Relaxed structures: Im-3m Na(110) on Cmc21 MoP2(111)

11 cells of Na(110) on 4 of MoP2(111), with [3-3-1] along [3-1-2]; the film is strained by +3.5% and −3.7% in the plane and −0.1% along its normal. The learned potential PET-MAD placed the film on the substrate, for up to three pairs of terminations. DFT then relaxed up to 6 Å on each side of the interface, with the rest of the substrate held and the rest of the film rigid, and the same atoms of each slab alone.

The interface (Mo40Na44P80), relaxed in r2SCAN+rVV10:
164
Lattice="6.6669 5.8416 0 -9.9059 11.6832 0 0 0 35.84" pbc="T T F"
P -1.939 6.867 6.56
P 3.871 6.867 6.56
P -6.892 12.709 6.56
P -1.082 12.709 6.56
Mo -2.682 3.263 7.117
Mo 3.128 3.263 7.117
Mo -7.635 9.105 7.117
Mo -1.825 9.105 7.117
P -0.58 4.483 7.396
P -5.533 10.325 7.396
P 0.277 10.325 7.396
P -4.676 16.166 7.396
P -3.459 5.564 7.456
P 2.35 5.564 7.456
P -8.412 11.406 7.456
P -2.602 11.406 7.456
Mo -0.713 0.909 7.8
P 0.838 2.858 7.838
Mo -5.666 6.75 7.8
Mo 0.144 6.75 7.8
P -4.115 8.7 7.838
P 1.695 8.7 7.838
Mo -4.809 12.592 7.8
P -3.258 14.541 7.838
P -2.058 2.503 9.178
P -7.011 8.344 9.178
P -1.201 8.344 9.178
P -6.154 14.186 9.178
Mo -1.873 4.959 9.507
Mo 3.937 4.959 9.507
Mo -6.826 10.8 9.507
Mo -1.016 10.8 9.507
P 0.322 5.981 10.036
P 6.132 5.981 10.036
P -4.631 11.823 10.036
P 1.179 11.823 10.036
Mo 0.143 2.531 10.309
P -2.623 7.173 10.294
P 3.187 7.173 10.294
Mo -4.81 8.372 10.309
Mo 1 8.372 10.309
P -7.576 13.014 10.294
P -1.766 13.014 10.294
Mo -3.953 14.214 10.309
P 1.732 4.42 10.514
P -3.221 10.261 10.514
P 2.589 10.261 10.514
P -2.364 16.103 10.514
P -1.174 4.088 11.708
P 4.636 4.088 11.708
P -6.127 9.93 11.708
P -0.317 9.93 11.708
Mo -1.005 6.542 12.078
Mo 4.805 6.542 12.078
Mo -5.958 12.383 12.078
Mo -0.148 12.383 12.078
P 0.317 1.738 12.646
P -4.636 7.58 12.646
P 1.174 7.58 12.646
P -3.779 13.422 12.646
P 3.223 2.952 12.866
Mo 1.005 4.115 12.891
P -1.73 8.794 12.866
P 4.08 8.794 12.866
Mo -3.948 9.957 12.891
Mo 1.862 9.957 12.891
P -0.873 14.635 12.866
Mo -3.091 15.799 12.891
P -3.223 6.029 13.123
P 2.587 6.029 13.123
P -8.176 11.871 13.123
P -2.366 11.871 13.123
P -0.331 5.668 14.297
P 5.482 5.672 14.304
P -5.278 11.517 14.301
P 0.529 11.512 14.299
Mo -1.004 2.258 14.665
Mo -5.951 8.106 14.664
Mo -0.143 8.101 14.661
Mo -5.098 13.949 14.664
P 1.162 3.312 15.231
P 2.03 9.146 15.228
P -3.784 9.156 15.234
P -2.934 15.002 15.237
P -1.762 4.5 15.436
P -0.893 10.339 15.443
P 4.058 4.507 15.453
Mo -3.979 5.66 15.494
Mo 1.831 5.662 15.492
P -6.697 10.345 15.45
Mo -8.929 11.507 15.493
Mo -3.113 11.506 15.49
P -2.368 7.573 15.67
P 3.449 7.567 15.678
P -7.322 13.415 15.672
P -1.51 13.42 15.664
P -0.269 1.47 17.045
P -5.22 7.309 17.01
P 0.579 7.299 17.009
P -4.341 13.164 17.011
Mo -0.191 3.869 17.198
Mo -5.114 9.705 17.224
Mo 0.688 9.693 17.203
Mo -4.284 15.557 17.225
P 1.955 4.957 17.937
P -1.023 6.064 17.861
P 4.812 6.089 17.936
Mo -3.006 7.277 17.939
Mo 2.795 7.272 17.946
P -8.763 10.774 17.902
P -2.951 10.804 17.925
P -5.926 11.923 17.857
P -0.13 11.907 17.875
Mo -7.938 13.092 17.949
Mo -2.116 13.107 17.93
P -3.847 4.952 17.95
P 3.397 3.335 18.191
P -7.339 9.184 18.205
P -1.513 9.181 18.239
P -2.39 3.357 18.27
Na -4.584 13.573 19.982
Na 0.355 7.156 20.075
Na -5.844 7.745 20.051
Na 0.341 3.324 20.171
Na 0.574 10.35 20.259
Na -3.376 17.157 20.317
Na -6.777 11.025 20.381
Na 3.365 4.88 20.51
Na -2.617 5.598 20.53
Na -3.145 9.75 20.542
Na 3.832 8.079 20.89
Na 1.945 1.831 23.107
Na -1.384 11.947 23.183
Na -4.657 7.219 23.395
Na -1.305 8.194 23.37
Na -8.051 9.727 23.415
Na -1.268 4.435 23.546
Na 1.896 5.741 23.476
Na 1.948 9.435 23.512
Na -4.756 10.954 23.513
Na -4.711 14.67 23.455
Na 5.351 6.566 23.594
Na 0.276 3.2 26.416
Na 3.601 4.263 26.416
Na -3.031 5.856 26.416
Na 0.294 6.918 26.416
Na 3.619 7.98 26.416
Na -6.339 8.511 26.416
Na -3.014 9.573 26.416
Na 0.311 10.635 26.416
Na -6.322 12.228 26.416
Na -2.997 13.29 26.416
Na -2.98 17.008 26.416
Na 1.931 1.877 29.368
Na -1.377 4.532 29.368
Na 1.948 5.594 29.368
Na 5.273 6.656 29.368
Na -4.685 7.187 29.368
Na -1.36 8.249 29.368
Na 1.965 9.312 29.368
Na -7.993 9.843 29.368
Na -4.668 10.905 29.368
Na -1.343 11.967 29.368
Na -4.65 14.622 29.368

The strained slab of Im-3m Na(110) alone (Na44), relaxed in r2SCAN+rVV10:
44
Lattice="6.6669 5.8416 0 -9.9059 11.6832 0 0 0 22.4" pbc="T T F"
Na 0.283 3.177 6.816
Na 3.613 4.232 6.808
Na -3.032 5.831 6.817
Na 0.298 6.894 6.814
Na 3.629 7.952 6.83
Na -6.325 8.492 6.829
Na -3.014 9.552 6.816
Na 0.312 10.614 6.817
Na -6.306 12.195 6.813
Na -2.987 13.271 6.817
Na -2.97 16.983 6.838
Na 1.948 1.852 9.702
Na -1.366 4.516 9.709
Na 1.96 5.566 9.702
Na 5.286 6.646 9.721
Na -4.67 7.166 9.711
Na -1.358 8.23 9.705
Na 1.968 9.291 9.709
Na -7.975 9.826 9.716
Na -4.65 10.885 9.705
Na -1.327 11.954 9.707
Na -4.643 14.6 9.705
Na 0.289 3.181 12.64
Na 3.614 4.243 12.64
Na -3.019 5.836 12.64
Na 0.306 6.898 12.64
Na 3.631 7.96 12.64
Na -6.327 8.491 12.64
Na -3.002 9.553 12.64
Na 0.323 10.615 12.64
Na -6.31 12.209 12.64
Na -2.985 13.271 12.64
Na -2.967 16.988 12.64
Na 1.943 1.857 15.592
Na -1.365 4.512 15.592
Na 1.96 5.574 15.592
Na 5.285 6.636 15.592
Na -4.673 7.168 15.592
Na -1.348 8.23 15.592
Na 1.977 9.292 15.592
Na -7.98 9.823 15.592
Na -4.655 10.885 15.592
Na -1.331 11.947 15.592
Na -4.638 14.602 15.592
